Relaxed structures from a DFT study of cyclo[C(CH2CH3)(Si)CHCHCHCH] adsorbed on Si-terminated IrSi(011) (axes b < a < c)

They can include metastable forms and reference structures, such as a clean host or a free molecule. Learned potentials proposed many of the starting structures, and made any amorphous part.

A slab (C7H9Ir48Si49), relaxed in rev-vdW-DF2 with the first 48 atoms held:
113
Lattice="13.176 0 0 -5.5698 11.9409 0 0 0 27.5" pbc="T T F"
Si 6.923 2.416 6
Si -0.296 2.818 6
Si 2.237 5.401 6
Si 8.194 5.803 6
Si -2.449 8.386 6
Si 3.507 8.788 6
Si 6.04 11.371 6
Si -1.179 11.774 6
Ir 0.398 0.6 6.788
Ir 4.62 2.107 6.788
Ir 8.888 3.585 6.788
Ir -0.066 5.092 6.788
Ir 4.201 6.571 6.788
Ir 8.423 8.078 6.788
Ir -0.485 9.556 6.788
Ir 3.737 11.063 6.788
Ir 6.696 0.194 7.05
Ir 10.963 1.672 7.05
Ir 2.009 3.179 7.05
Ir 6.277 4.657 7.05
Ir -2.677 6.164 7.05
Ir 1.59 7.643 7.05
Ir 5.812 9.15 7.05
Ir -3.096 10.628 7.05
Si 2.703 0.961 7.837
Si 8.66 1.364 7.837
Si 11.193 3.947 7.837
Si 3.973 4.349 7.837
Si 6.506 6.932 7.837
Si -0.713 7.334 7.837
Si 1.82 9.917 7.837
Si 7.777 10.319 7.837
Si 12.434 0.724 8.916
Si 5.215 1.126 8.916
Si 7.747 3.709 8.916
Si 0.528 4.111 8.916
Si 3.061 6.694 8.916
Si 9.018 7.096 8.916
Si -1.625 9.68 8.916
Si 4.331 10.082 8.916
Ir 10.131 0.415 9.704
Ir 1.222 1.894 9.704
Ir 5.444 3.401 9.704
Ir 9.712 4.879 9.704
Ir 0.758 6.386 9.704
Ir 5.025 7.864 9.704
Ir -3.929 9.371 9.704
Ir 0.339 10.849 9.704
Ir 7.528 1.515 9.907
Ir -1.378 3.004 9.942
Ir 2.849 4.503 9.884
Ir 7.104 5.954 9.921
Ir -1.838 7.483 9.924
Ir 2.427 8.949 9.92
Ir 6.645 10.464 9.927
Ir -2.27 11.904 9.9
Si 3.574 2.247 10.649
Si 7.313 8.242 10.747
Si 2.632 11.235 10.738
Si 9.496 2.658 10.756
Si -1.163 5.26 10.779
Si 4.802 5.63 10.805
Si 0.142 8.628 10.763
Si -4.554 11.609 10.771
Si 1.467 5.545 11.787
Si 0.06 2.109 11.865
Si 6.088 2.536 11.918
Si 8.587 5.138 11.894
Si 3.905 8.074 11.911
Si -3.237 8.482 11.898
Si -0.791 11.095 11.876
Si 5.261 11.457 11.89
Ir 2.081 3.207 12.319
Ir 6.836 0.308 12.552
Ir 10.97 1.889 12.617
Ir 6.255 4.856 12.629
Ir -2.481 6.238 12.594
Ir 1.615 7.855 12.641
Ir 5.946 9.218 12.604
Ir -3.107 10.843 12.61
Ir 4.143 1.338 12.702
Ir 8.351 2.906 12.816
Ir 8.006 7.321 12.799
Ir -1.007 8.877 12.82
Ir 3.317 10.317 12.8
Ir 7.476 11.857 12.814
Ir -0.387 4.368 13.012
Ir 3.602 5.783 12.987
Si 9.084 0.658 13.402
Si 10.364 4.051 13.449
Si 8.208 9.611 13.429
Si 0.978 10.055 13.418
Si -0.256 6.673 13.46
Si 5.633 7.008 13.47
Si 1.829 1.16 13.625
Si 4.428 3.571 13.664
Si 1.859 4.451 14.266
C 2.029 1.741 15.5
C 3.999 3.218 15.54
C 2.439 3.238 15.716
C 3.282 0.989 15.845
C 4.367 1.794 15.83
H 5.399 1.462 15.959
H -2.261 11.845 15.966
H 1.138 1.466 16.085
H 4.503 3.968 16.169
H 1.737 5.844 16.683
C 2.008 3.718 17.112
H 0.926 3.524 17.217
H 3.348 5.445 17.303
C 2.281 5.194 17.391
H 2.511 3.09 17.869
H 1.956 5.466 18.405

A slab (C7H9Ir48Si49), relaxed in rev-vdW-DF2 with the first 48 atoms held:
113
Lattice="13.176 0 0 -5.5698 11.9409 0 0 0 27.5" pbc="T T F"
Si 6.923 2.416 6
Si -0.296 2.818 6
Si 2.237 5.401 6
Si 8.194 5.803 6
Si -2.449 8.386 6
Si 3.507 8.788 6
Si 6.04 11.371 6
Si -1.179 11.774 6
Ir 0.398 0.6 6.788
Ir 4.62 2.107 6.788
Ir 8.888 3.585 6.788
Ir -0.066 5.092 6.788
Ir 4.201 6.571 6.788
Ir 8.423 8.078 6.788
Ir -0.485 9.556 6.788
Ir 3.737 11.063 6.788
Ir 6.696 0.194 7.05
Ir 10.963 1.672 7.05
Ir 2.009 3.179 7.05
Ir 6.277 4.657 7.05
Ir -2.677 6.164 7.05
Ir 1.59 7.643 7.05
Ir 5.812 9.15 7.05
Ir -3.096 10.628 7.05
Si 2.703 0.961 7.837
Si 8.66 1.364 7.837
Si 11.193 3.947 7.837
Si 3.973 4.349 7.837
Si 6.506 6.932 7.837
Si -0.713 7.334 7.837
Si 1.82 9.917 7.837
Si 7.777 10.319 7.837
Si 12.434 0.724 8.916
Si 5.215 1.126 8.916
Si 7.747 3.709 8.916
Si 0.528 4.111 8.916
Si 3.061 6.694 8.916
Si 9.018 7.096 8.916
Si -1.625 9.68 8.916
Si 4.331 10.082 8.916
Ir 10.131 0.415 9.704
Ir 1.222 1.894 9.704
Ir 5.444 3.401 9.704
Ir 9.712 4.879 9.704
Ir 0.758 6.386 9.704
Ir 5.025 7.864 9.704
Ir -3.929 9.371 9.704
Ir 0.339 10.849 9.704
Ir 7.521 1.508 9.908
Ir -1.376 2.975 9.918
Ir 2.847 4.477 9.919
Ir 7.106 5.959 9.915
Ir -1.846 7.479 9.921
Ir 2.432 8.957 9.911
Ir 6.644 10.46 9.912
Ir -2.254 11.936 9.911
Si 9.509 2.648 10.744
Si -1.181 5.256 10.731
Si 7.323 8.236 10.735
Si 0.092 8.676 10.705
Si 2.607 11.245 10.712
Si -4.547 11.608 10.739
Si 3.518 2.261 10.753
Si 4.795 5.626 10.791
Si 1.461 5.396 11.835
Si 3.954 8.052 11.834
Si 0.112 2.111 11.88
Si 6.126 2.473 11.891
Si 8.58 5.094 11.877
Si -3.238 8.443 11.876
Si -0.743 11.014 11.933
Si 5.274 11.457 11.876
Ir 1.617 7.745 12.415
Ir 6.854 0.236 12.583
Ir 10.969 1.834 12.611
Ir 2.18 3.248 12.6
Ir 6.249 4.843 12.586
Ir -2.535 6.201 12.56
Ir 5.972 9.225 12.576
Ir -3.08 10.788 12.573
Ir 3.334 10.236 12.706
Ir 4.208 1.305 12.812
Ir 8.352 2.86 12.787
Ir -0.487 4.295 12.757
Ir 8.008 7.292 12.799
Ir -1.028 8.755 12.829
Ir 7.494 11.82 12.805
Ir 3.684 5.881 13.16
Si 9.085 0.588 13.395
Si 1.87 1.032 13.428
Si 10.336 4.022 13.422
Si 8.225 9.582 13.409
Si 4.411 3.59 13.471
Si 5.715 7.041 13.47
Si -0.262 6.534 13.556
Si 1.095 9.93 13.553
Si 2.271 7.132 14.538
C -0.831 9.341 15.12
C -1.277 8.024 15.229
H -1.489 10.207 15.202
H -2.321 7.717 15.296
C 0.666 9.438 15.367
C -0.131 7.076 15.458
C 1.091 7.994 15.81
H 0.947 10.193 16.116
H -0.31 6.263 16.175
C 1.509 7.916 17.284
H 2.399 8.553 17.425
H 1.834 6.884 17.507
H 0.097 9.37 18.115
H -0.474 7.689 18.182
C 0.417 8.329 18.273
H 0.781 8.245 19.307

A slab (C7H9Ir48Si49), relaxed in rev-vdW-DF2 with the first 48 atoms held:
113
Lattice="13.176 0 0 -5.5698 11.9409 0 0 0 27.5" pbc="T T F"
Si 6.923 2.416 6
Si -0.296 2.818 6
Si 2.237 5.401 6
Si 8.194 5.803 6
Si -2.449 8.386 6
Si 3.507 8.788 6
Si 6.04 11.371 6
Si -1.179 11.774 6
Ir 0.398 0.6 6.788
Ir 4.62 2.107 6.788
Ir 8.888 3.585 6.788
Ir -0.066 5.092 6.788
Ir 4.201 6.571 6.788
Ir 8.423 8.078 6.788
Ir -0.485 9.556 6.788
Ir 3.737 11.063 6.788
Ir 6.696 0.194 7.05
Ir 10.963 1.672 7.05
Ir 2.009 3.179 7.05
Ir 6.277 4.657 7.05
Ir -2.677 6.164 7.05
Ir 1.59 7.643 7.05
Ir 5.812 9.15 7.05
Ir -3.096 10.628 7.05
Si 2.703 0.961 7.837
Si 8.66 1.364 7.837
Si 11.193 3.947 7.837
Si 3.973 4.349 7.837
Si 6.506 6.932 7.837
Si -0.713 7.334 7.837
Si 1.82 9.917 7.837
Si 7.777 10.319 7.837
Si 12.434 0.724 8.916
Si 5.215 1.126 8.916
Si 7.747 3.709 8.916
Si 0.528 4.111 8.916
Si 3.061 6.694 8.916
Si 9.018 7.096 8.916
Si -1.625 9.68 8.916
Si 4.331 10.082 8.916
Ir 10.131 0.415 9.704
Ir 1.222 1.894 9.704
Ir 5.444 3.401 9.704
Ir 9.712 4.879 9.704
Ir 0.758 6.386 9.704
Ir 5.025 7.864 9.704
Ir -3.929 9.371 9.704
Ir 0.339 10.849 9.704
Ir 7.535 1.512 9.924
Ir -1.376 2.979 9.919
Ir 2.842 4.494 9.926
Ir 7.103 5.934 9.899
Ir -1.845 7.485 9.907
Ir 2.425 8.974 9.941
Ir 6.652 10.473 9.885
Ir -2.27 11.924 9.92
Si 3.51 2.27 10.747
Si -1.171 5.264 10.738
Si 7.377 8.217 10.65
Si 9.515 2.657 10.763
Si 4.819 5.638 10.771
Si 0.123 8.629 10.755
Si 2.64 11.23 10.779
Si -4.572 11.601 10.809
Si 5.272 11.516 11.787
Si 0.102 2.103 11.91
Si 6.136 2.512 11.898
Si 8.581 5.125 11.876
Si 1.458 5.487 11.89
Si 3.864 8.079 11.865
Si -3.286 8.508 11.917
Si -0.786 11.109 11.893
Ir 5.885 9.179 12.324
Ir 6.891 0.268 12.594
Ir 10.988 1.886 12.641
Ir 2.144 3.248 12.603
Ir 6.266 4.872 12.61
Ir -2.537 6.279 12.551
Ir 1.597 7.859 12.617
Ir -3.116 10.827 12.632
Ir 7.946 7.309 12.704
Ir 4.203 1.351 12.8
Ir 8.366 2.907 12.82
Ir -0.486 4.347 12.8
Ir 3.673 5.886 12.814
Ir -1.022 8.877 12.815
Ir 3.415 10.338 13.004
Ir 7.406 11.757 12.992
Si 4.405 3.641 13.429
Si 10.35 4.085 13.418
Si -0.289 6.629 13.401
Si 0.991 10.022 13.446
Si 9.118 0.702 13.457
Si 1.832 1.039 13.47
Si 5.632 7.128 13.625
Si 8.233 9.544 13.663
Si 5.671 10.421 14.276
C 5.841 7.697 15.502
C 7.806 9.181 15.538
C 6.249 9.194 15.719
C 7.101 6.947 15.827
C 8.184 7.756 15.811
H 7.132 5.862 15.942
H 9.218 7.427 15.928
H 4.959 7.404 16.089
H 8.302 9.93 16.177
H 3.93 10.599 16.597
C 5.847 9.696 17.116
H 3.796 8.92 17.15
C 4.341 9.862 17.308
H 6.346 10.666 17.289
H 6.254 8.998 17.871
H 4.111 10.215 18.324

A slab (C7H9Ir48Si49), relaxed in rev-vdW-DF2 with the first 48 atoms held:
113
Lattice="13.176 0 0 -5.5698 11.9409 0 0 0 27.5" pbc="T T F"
Si 6.923 2.416 6
Si -0.296 2.818 6
Si 2.237 5.401 6
Si 8.194 5.803 6
Si -2.449 8.386 6
Si 3.507 8.788 6
Si 6.04 11.371 6
Si -1.179 11.774 6
Ir 0.398 0.6 6.788
Ir 4.62 2.107 6.788
Ir 8.888 3.585 6.788
Ir -0.066 5.092 6.788
Ir 4.201 6.571 6.788
Ir 8.423 8.078 6.788
Ir -0.485 9.556 6.788
Ir 3.737 11.063 6.788
Ir 6.696 0.194 7.05
Ir 10.963 1.672 7.05
Ir 2.009 3.179 7.05
Ir 6.277 4.657 7.05
Ir -2.677 6.164 7.05
Ir 1.59 7.643 7.05
Ir 5.812 9.15 7.05
Ir -3.096 10.628 7.05
Si 2.703 0.961 7.837
Si 8.66 1.364 7.837
Si 11.193 3.947 7.837
Si 3.973 4.349 7.837
Si 6.506 6.932 7.837
Si -0.713 7.334 7.837
Si 1.82 9.917 7.837
Si 7.777 10.319 7.837
Si 12.434 0.724 8.916
Si 5.215 1.126 8.916
Si 7.747 3.709 8.916
Si 0.528 4.111 8.916
Si 3.061 6.694 8.916
Si 9.018 7.096 8.916
Si -1.625 9.68 8.916
Si 4.331 10.082 8.916
Ir 10.131 0.415 9.704
Ir 1.222 1.894 9.704
Ir 5.444 3.401 9.704
Ir 9.712 4.879 9.704
Ir 0.758 6.386 9.704
Ir 5.025 7.864 9.704
Ir -3.929 9.371 9.704
Ir 0.339 10.849 9.704
Ir 7.529 1.509 9.927
Ir 11.789 2.949 9.899
Ir 2.842 4.5 9.906
Ir 7.111 5.989 9.941
Ir -1.837 7.487 9.885
Ir 2.417 8.939 9.92
Ir 6.652 10.468 9.924
Ir -2.259 11.934 9.919
Si 3.515 2.279 10.738
Si -1.111 5.231 10.654
Si 2.627 11.226 10.746
Si 9.506 2.653 10.77
Si 4.809 5.644 10.755
Si 7.327 8.245 10.781
Si 0.115 8.616 10.809
Si -4.545 11.613 10.763
Si -3.219 8.531 11.789
Si 0.092 2.143 11.877
Si 6.144 2.502 11.889
Si 8.55 5.097 11.863
Si 1.401 5.523 11.917
Si 3.904 8.125 11.893
Si -0.78 11.06 11.91
Si 5.254 11.47 11.898
Ir -2.605 6.194 12.323
Ir 6.831 0.264 12.603
Ir 10.954 1.889 12.611
Ir 2.152 3.295 12.552
Ir 6.284 4.874 12.615
Ir 1.573 7.843 12.631
Ir 6.01 9.226 12.594
Ir -3.071 10.844 12.639
Ir -0.543 4.327 12.711
Ir 4.201 1.362 12.8
Ir 8.359 2.902 12.813
Ir 3.666 5.893 12.816
Ir 3.321 10.309 12.8
Ir 7.483 11.864 12.821
Ir 8.102 7.355 13.012
Ir -1.082 8.774 12.991
Si 9.092 0.657 13.428
Si 1.861 1.101 13.418
Si 4.398 3.645 13.402
Si 5.68 7.037 13.448
Si 8.236 9.659 13.461
Si 0.95 9.997 13.469
Si 10.312 4.146 13.624
Si -0.253 6.568 13.662
Si -2.815 7.429 14.279
C 10.534 4.709 15.502
C -0.673 6.188 15.535
C -2.229 6.201 15.72
C -1.381 3.948 15.787
C -0.295 4.756 15.765
H 11.827 2.86 15.882
H 0.74 4.422 15.86
H 9.657 4.417 16.101
H -0.167 6.922 16.183
C -2.67 6.741 17.093
H 9.401 6.745 17.119
H -2.357 7.799 17.162
H 10.71 4.929 18.305
C -2.138 5.979 18.308
H -1.038 5.983 18.339
H -2.501 6.442 19.237

A slab (C7H9Ir48Si49), relaxed in rev-vdW-DF2 with the first 48 atoms held:
113
Lattice="13.176 0 0 -5.5698 11.9409 0 0 0 27.5" pbc="T T F"
Si 6.923 2.416 6
Si -0.296 2.818 6
Si 2.237 5.401 6
Si 8.194 5.803 6
Si -2.449 8.386 6
Si 3.507 8.788 6
Si 6.04 11.371 6
Si -1.179 11.774 6
Ir 0.398 0.6 6.788
Ir 4.62 2.107 6.788
Ir 8.888 3.585 6.788
Ir -0.066 5.092 6.788
Ir 4.201 6.571 6.788
Ir 8.423 8.078 6.788
Ir -0.485 9.556 6.788
Ir 3.737 11.063 6.788
Ir 6.696 0.194 7.05
Ir 10.963 1.672 7.05
Ir 2.009 3.179 7.05
Ir 6.277 4.657 7.05
Ir -2.677 6.164 7.05
Ir 1.59 7.643 7.05
Ir 5.812 9.15 7.05
Ir -3.096 10.628 7.05
Si 2.703 0.961 7.837
Si 8.66 1.364 7.837
Si 11.193 3.947 7.837
Si 3.973 4.349 7.837
Si 6.506 6.932 7.837
Si -0.713 7.334 7.837
Si 1.82 9.917 7.837
Si 7.777 10.319 7.837
Si 12.434 0.724 8.916
Si 5.215 1.126 8.916
Si 7.747 3.709 8.916
Si 0.528 4.111 8.916
Si 3.061 6.694 8.916
Si 9.018 7.096 8.916
Si -1.625 9.68 8.916
Si 4.331 10.082 8.916
Ir 10.131 0.415 9.704
Ir 1.222 1.894 9.704
Ir 5.444 3.401 9.704
Ir 9.712 4.879 9.704
Ir 0.758 6.386 9.704
Ir 5.025 7.864 9.704
Ir -3.929 9.371 9.704
Ir 0.339 10.849 9.704
Ir 3.318 -0.001 9.907
Ir 7.521 1.491 9.92
Ir -1.374 2.982 9.927
Ir 2.863 4.498 9.94
Ir 7.116 5.975 9.924
Ir -1.87 7.453 9.899
Ir 2.434 8.963 9.885
Ir 6.643 10.46 9.919
Si 9.505 2.648 10.746
Si 0.081 8.668 10.654
Si -4.548 11.612 10.738
Si 3.523 2.266 10.755
Si -1.172 5.258 10.769
Si 4.816 5.647 10.781
Si 7.318 8.253 10.763
Si 2.632 11.209 10.809
Si 3.964 8.151 11.789
Si 0.112 2.147 11.889
Si 6.154 2.493 11.893
Si 8.614 5.131 11.898
Si 1.447 5.424 11.863
Si -3.225 8.452 11.877
Si -0.715 11.066 11.917
Si 5.225 11.43 11.91
Ir 1.586 7.72 12.323
Ir 6.885 0.262 12.631
Ir 10.968 1.822 12.602
Ir 2.203 3.277 12.615
Ir 6.262 4.867 12.595
Ir -2.477 6.246 12.609
Ir 5.997 9.263 12.639
Ir -3.052 10.805 12.553
Ir -0.978 8.799 12.711
Ir 4.232 1.335 12.816
Ir 8.38 2.888 12.8
Ir -0.463 4.323 12.811
Ir 8.03 7.318 12.82
Ir 7.506 11.845 12.8
Ir 3.682 5.973 13.012
Ir 3.28 10.189 12.99
Si 1.885 1.048 13.402
Si 4.418 3.644 13.448
Si 10.37 4.038 13.428
Si 8.258 9.614 13.418
Si 9.099 0.607 13.469
Si 5.713 7.069 13.461
Si -0.16 6.618 13.622
Si 0.931 10.008 13.663
Si 2.795 8.049 14.279
C 0.255 7.056 15.5
C 0.764 9.466 15.535
C 1.434 8.06 15.719
C -0.967 7.878 15.784
C -0.694 9.204 15.764
H -1.967 7.447 15.876
H -1.435 10 15.859
H 0.361 6.137 16.098
H 1.216 10.234 16.184
H 2.569 6.882 17.12
C 2.104 7.884 17.094
H 2.936 8.609 17.166
H 0.367 7.317 18.3
C 1.186 8.05 18.307
H 0.735 9.053 18.337
H 1.756 7.91 19.236
